Relaxed surfaces of ScGeSe (P4/nmm)

Miller indices refer to the conventional cell with roughly a = 3.7 Å, c = 8.5 Å. A slab's termination, or an adsorbate's site, needn't be the most stable one. Unless it was free, the lattice is the bulk crystal's, which may come from another functional.

A (001) slab (2 Ge, 2 Sc and 2 Se atoms), relaxed in RPBE:
6
Lattice="3.7582 0 0 0 3.7582 0 0 0 21.4274" pbc="T T F"
Se 2.819 2.819 7.316
Sc 0.94 0.94 8.267
Ge 2.819 0.94 10.714
Ge 0.94 2.819 10.714
Sc 2.819 2.819 13.16
Se 0.94 0.94 14.111

A (001) slab with H added as an adsorbate (4 Ge, 1 H, 4 Sc and 4 Se atoms), relaxed in RPBE with the first 8 atoms held:
13
Lattice="3.7582 3.7582 0 -3.7582 3.7582 0 0 0 21.4274" pbc="T T F"
Se -0.94 2.819 6.066
Se 2.819 2.819 6.066
Sc 0.94 0.94 7.017
Sc 0.94 4.698 7.017
Ge -0.94 0.94 9.464
Ge -2.819 2.819 9.464
Ge 0.94 2.819 9.464
Ge -0.94 4.698 9.464
Sc -0.94 2.819 11.745
Sc 2.819 2.819 11.745
Se 0.94 0.94 12.719
Se 0.94 4.698 12.837
H 0.94 0.94 14.212

A (001) slab with H added as an adsorbate (4 Ge, 1 H, 4 Sc and 4 Se atoms), relaxed in RPBE with the first 8 atoms held:
13
Lattice="3.7582 3.7582 0 -3.7582 3.7582 0 0 0 21.4274" pbc="T T F"
Se -0.94 2.819 6.066
Se 2.819 2.819 6.066
Sc 0.94 0.94 7.017
Sc 0.94 4.698 7.017
Ge -0.94 0.94 9.464
Ge -2.819 2.819 9.464
Ge 0.94 2.819 9.464
Ge -0.94 4.698 9.464
Sc -0.986 2.836 11.734
Sc -0.893 6.594 11.734
Se 0.94 4.682 12.808
H 0.94 2.103 13.004
Se -2.819 4.338 13.247

A (001) slab with OH added as an adsorbate (4 Ge, 1 H, 1 O, 4 Sc and 4 Se atoms), relaxed in RPBE with the first 8 atoms held:
14
Lattice="3.7582 3.7582 0 -3.7582 3.7582 0 0 0 21.4274" pbc="T T F"
Se -0.94 2.819 6.066
Se 2.819 2.819 6.066
Sc 0.94 0.94 7.017
Sc 0.94 4.698 7.017
Ge -0.94 0.94 9.464
Ge -2.819 2.819 9.464
Ge 0.94 2.819 9.464
Ge -0.94 4.698 9.464
Sc -0.94 2.82 11.941
Se 0.939 0.943 12.968
Se 0.94 4.701 12.968
Sc 2.819 2.836 13.828
O 2.819 2.863 15.681
H 2.819 3.383 16.493

A (001) slab (4 Ge, 4 Sc and 4 Se atoms), relaxed in RPBE with the first 8 atoms held:
12
Lattice="3.7582 3.7582 0 -3.7582 3.7582 0 0 0 21.4274" pbc="T T F"
Se -0.94 2.819 6.066
Se 2.819 2.819 6.066
Sc 0.94 0.94 7.017
Sc 0.94 4.698 7.017
Ge -0.94 0.94 9.464
Ge -2.819 2.819 9.464
Ge 0.94 2.819 9.464
Ge -0.94 4.698 9.464
Sc -0.94 2.817 11.901
Sc -0.94 6.576 11.908
Se 0.939 0.939 12.854
Se 0.94 4.697 12.854

A (001) slab (4 Ge, 4 Sc and 4 Se atoms), relaxed in r2SCAN:
12
Lattice="3.6986 0 0 0 3.6986 0 0 0 29.9847" pbc="T T F"
Se 2.774 2.774 7.325
Sc 0.925 0.925 8.267
Ge 2.774 0.925 10.681
Ge 0.925 2.774 10.681
Sc 2.774 2.774 13.113
Se 0.925 0.925 13.929
Se 2.774 2.774 16.056
Sc 0.925 0.925 16.872
Ge 2.774 0.925 19.304
Ge 0.925 2.774 19.304
Sc 2.774 2.774 21.718
Se 0.925 0.925 22.659
